Relaxed surfaces of SnMoO4 (Pnna)

Miller indices refer to the conventional cell with roughly a = 5.6 Å, b = 11.7 Å, c = 5.0 Å. A slab's termination, or an adsorbate's site, needn't be the most stable one. Unless it was free, the lattice is the bulk crystal's, which may come from another functional.

A (101) slab (12 Mo, 48 O and 12 Sn atoms), relaxed in r2SCAN:
72
Lattice="7.6431 0 0 0 11.5146 0 0 0 25.6464" pbc="T T F"
Sn 7.577 0.088 7.273
Sn 3.755 5.669 7.273
O 6.473 8.097 7.572
O 2.652 9.175 7.572
O 6.117 1.608 7.748
O 2.296 4.15 7.748
O 1.201 1.287 8.48
O 5.022 4.471 8.48
O 3.751 2.154 8.906
Mo 2.142 2.794 8.902
Mo 5.964 2.964 8.902
O 7.572 3.603 8.906
O 3.45 6.857 8.992
O 7.272 10.415 8.992
Mo 6.456 8.595 9.184
Mo 2.634 8.677 9.184
O 0.974 8.101 9.397
O 4.795 9.171 9.397
O 6.232 7.002 10.156
O 2.411 10.27 10.156
O 5.822 2.331 10.568
O 2.001 3.427 10.568
Sn 4.397 6.134 10.813
Sn 0.575 11.137 10.813
Sn 4.359 0.07 11.088
Sn 0.537 5.688 11.088
O 3.3 8.015 11.347
O 7.121 9.257 11.347
O 2.736 1.277 11.766
O 6.557 4.481 11.766
O 0.33 2.249 12.575
Mo 2.525 2.9 12.598
Mo 6.347 2.857 12.598
O 4.151 3.508 12.575
O 5.463 1.195 12.817
O 1.642 4.562 12.817
O 0.226 6.952 12.829
O 4.048 10.319 12.829
Mo 6.986 8.614 13.048
Mo 3.164 8.657 13.048
O 5.36 8.006 13.071
O 1.538 9.266 13.071
O 2.954 7.034 13.88
O 6.776 10.238 13.88
O 2.39 2.258 14.299
O 6.212 3.499 14.299
Sn 1.331 5.827 14.558
Sn 5.152 11.445 14.558
Sn 1.293 0.377 14.833
Sn 5.114 5.38 14.833
O 7.511 8.088 15.079
O 3.689 9.184 15.079
O 7.101 1.245 15.491
O 3.279 4.513 15.491
O 4.716 2.344 16.249
O 0.894 3.413 16.249
Mo 6.877 2.838 16.462
Mo 3.055 2.919 16.462
O 2.239 1.1 16.655
O 6.061 4.658 16.655
O 1.939 7.911 16.74
Mo 3.548 8.551 16.744
Mo 7.369 8.721 16.744
O 5.761 9.361 16.74
O 4.489 7.044 17.167
O 0.667 10.228 17.167
O 7.215 7.365 17.899
O 3.394 9.907 17.899
O 6.86 2.34 18.074
O 3.038 3.417 18.074
Sn 5.756 5.846 18.374
Sn 1.934 11.426 18.374

A (100) slab (8 Mo, 32 O and 8 Sn atoms), relaxed in r2SCAN:
48
Lattice="5.0635 0 0 0 11.5146 0 0 0 24.9766" pbc="T T F"
O 0.478 7.355 7.095
O 2.054 9.917 7.095
O 0.028 2.361 7.514
O 2.504 3.396 7.514
Mo 1.266 8.636 8.012
Sn 4.144 5.83 8.167
Sn 3.451 11.441 8.167
Mo 1.266 2.879 8.556
O 2.523 7.834 8.981
O 0.009 9.438 8.981
O 1.984 1.121 9.081
O 0.548 4.636 9.081
O 4.654 7.006 10.043
O 2.941 10.266 10.043
O 5.039 2.315 10.391
O 2.556 3.443 10.391
Mo 3.798 8.636 10.597
Sn 1.438 0.081 11.041
Sn 1.094 5.677 11.041
Mo 3.798 2.879 11.485
O 2.584 8.057 11.713
O 5.012 9.215 11.713
O 3.024 1.227 11.964
O 4.571 4.531 11.964
O 0.493 6.984 13.012
O 2.039 10.288 13.012
O 0.052 2.3 13.264
O 2.48 3.458 13.264
Mo 1.266 8.636 13.492
Sn 3.97 5.838 13.936
Sn 3.626 11.434 13.936
Mo 1.266 2.879 14.38
O 2.507 8.072 14.586
O 0.024 9.2 14.586
O 2.122 1.249 14.933
O 0.41 4.508 14.933
O 4.515 6.879 15.896
O 3.08 10.393 15.896
O 5.054 2.077 15.996
O 2.541 3.681 15.996
Mo 3.798 8.636 16.421
Sn 1.613 0.073 16.809
Sn 0.919 5.684 16.809
Mo 3.798 2.879 16.965
O 2.56 8.118 17.463
O 5.035 9.153 17.463
O 3.01 1.597 17.882
O 4.586 4.16 17.882

A (121) slab (16 Mo, 64 O and 16 Sn atoms), relaxed in r2SCAN:
96
Lattice="7.6431 0 0 -0.934 13.7888 0 0 0 27.8661" pbc="T T F"
O 6.235 1.055 7.73
O 2.2 7.736 7.753
O 6.721 6.061 8.228
O 5.7 8.647 8.406
O 0.248 13.195 8.494
O 3.011 13.608 8.608
O 2.395 2.251 8.74
Sn 0.01 4.327 8.907
Mo 2.454 0.502 9.16
Sn 3.701 3.94 9.237
O 1.914 5.262 9.163
Mo 5.898 7.245 9.33
Sn 3.536 10.698 9.347
Mo 6.169 0.706 9.377
O 4.24 6.534 9.394
Mo 2.158 7.234 9.352
Sn -0.253 11.321 9.353
O 0.459 7.537 9.848
O 5.33 12.681 9.844
O 0.009 1.413 10.033
O 4.898 1.735 10.209
O 2.976 8.709 10.189
O 1.754 11.428 10.382
O 6.676 5.257 10.778
O 2.433 0.293 10.919
O 5.833 7.956 11.13
O 4.59 10.633 11.254
O 3.397 3.708 11.425
O 2.495 6.382 11.536
O -0.474 11.766 11.531
Mo 5.453 12.194 12.048
O 6.576 0.194 12.241
Sn 4.086 8.68 12.182
Mo 1.716 12.188 12.172
O 3.403 12.742 12.23
Sn 0.512 1.743 12.334
Sn 4.458 1.92 12.287
Sn -0.015 8.417 12.319
O 6.343 3.071 12.383
Mo 6.511 4.97 12.533
O 0.99 4.337 12.569
Mo 2.621 5.029 12.61
O 4.827 5.348 12.852
O -0.316 6.485 13.193
O 1.829 10.735 13.164
O 0.845 13.287 13.276
O 6.01 9.156 13.634
O 5.461 11.672 13.715
O 3.116 3.385 14.151
O 2.567 5.902 14.232
O 0.089 1.77 14.59
O 6.748 4.323 14.702
O 1.25 8.573 14.673
O 3.75 9.709 15.014
Mo 5.956 10.029 15.257
Mo 2.066 10.087 15.333
O -0.056 10.721 15.297
Sn 0.949 6.641 15.547
O 2.234 11.986 15.484
Sn 0.422 13.315 15.532
O 2.935 1.075 15.625
O 5.175 2.316 15.636
Sn 4.12 13.138 15.579
Mo 6.861 2.87 15.694
Sn 4.491 6.377 15.684
Mo 3.124 2.863 15.819
O 1.408 3.292 16.336
O 6.082 8.676 16.33
O 5.18 11.35 16.441
O 3.987 4.425 16.612
O 2.744 7.101 16.736
O 7.079 0.976 16.947
O 1.901 9.801 17.088
O 6.823 3.63 17.484
O 5.602 6.348 17.678
O 3.679 13.322 17.657
O 0.925 13.645 17.833
O 3.247 2.377 18.022
O 0.475 7.521 18.018
Mo 3.342 0.563 18.489
Sn 1.187 3.737 18.514
Sn 5.041 4.36 18.519
Mo 2.679 7.812 18.536
Mo 6.42 7.823 18.514
O 4.337 8.524 18.472
Sn 4.876 11.118 18.63
Mo 7.057 0.767 18.706
O 6.664 9.795 18.703
Sn 0.924 10.73 18.959
O 6.182 12.806 19.126
O 5.566 1.449 19.258
O 0.686 1.862 19.372
O 2.877 6.411 19.46
O 1.856 8.996 19.639
O 3.276 0.213 20.136
O 6.377 7.322 20.114

A (021) slab (12 Mo, 48 O and 12 Sn atoms), relaxed in r2SCAN:
72
Lattice="5.7252 0 0 0 15.3344 0 0 0 27.4268" pbc="T T F"
O 5.654 14.366 7.731
O 5.19 6.103 7.952
O 3.97 12.105 8.262
Sn 4.557 10.198 8.918
Mo 4.596 13.695 8.869
O 2.931 7.148 9.097
Sn 4.206 1.856 9.158
Mo 4.169 5.922 9.283
O 0.689 11.035 9.339
O 3.477 15.049 9.265
O 3.376 4.238 9.358
O 0.532 4.114 9.674
O 2.421 2.08 10.305
O 5.597 13.341 10.324
O 2.588 12.7 10.639
Mo 1.837 3.952 10.738
O 5.085 6.373 10.806
Sn 1.487 7.696 10.899
Mo 1.192 11.768 10.938
O 5.327 1.436 11.059
Sn 1.516 0.381 11.19
O 4.654 10.432 11.243
O 2.21 5.666 11.3
O 1.935 10.25 11.622
O 3.859 3.593 12.036
O 1.008 3.342 12.232
O 3.323 8.172 12.218
O 0.514 12.361 12.599
Mo 4.819 2.33 12.722
Mo 3.705 9.989 12.677
Sn 4.319 6.352 12.842
Sn 4.312 13.625 12.857
O 0.486 7.527 13.066
O 3.588 1.143 13.198
O 3.336 11.717 13.309
O 0.82 0.947 13.446
O 4.905 9.658 13.981
O 2.389 14.222 14.118
O 2.137 9.462 14.229
O 5.239 3.077 14.361
Sn 1.406 4.252 14.585
Sn 1.413 12.314 14.57
Mo 0.906 8.275 14.705
Mo 2.02 0.615 14.75
O 5.212 13.578 14.828
O 2.402 2.433 15.209
O 4.717 7.263 15.195
O 1.867 7.011 15.391
O 3.791 0.355 15.805
O 3.515 4.939 16.127
O 1.071 0.172 16.183
Sn 4.209 10.224 16.237
O 0.399 9.168 16.368
Sn 4.238 2.909 16.528
Mo 4.533 14.171 16.489
O 0.64 4.231 16.621
Mo 3.888 6.653 16.688
O 3.137 13.239 16.788
O 3.304 8.524 17.121
O 0.128 12.598 17.103
O 5.194 6.491 17.753
Mo 1.556 4.683 18.144
O 2.349 6.367 18.069
O 5.036 14.904 18.088
O 2.248 10.89 18.162
O 2.794 3.457 18.33
Sn 1.52 8.748 18.269
Sn 1.168 0.407 18.508
Mo 1.129 12.244 18.557
O 1.755 13.834 19.165
O 0.535 4.502 19.475
O 0.071 11.573 19.696
